Relaxed crystal structures

SrCaGe (F-43m), relaxed in r2SCAN:
{"group": "F-43m", "cell": {"a": 7.413}, "sites": [["Ge", "4a", 0, 0, 0], ["Ca", "4c", 0.25, 0.25, 0.25], ["Sr", "4d", 0.75, 0.75, 0.75]]}
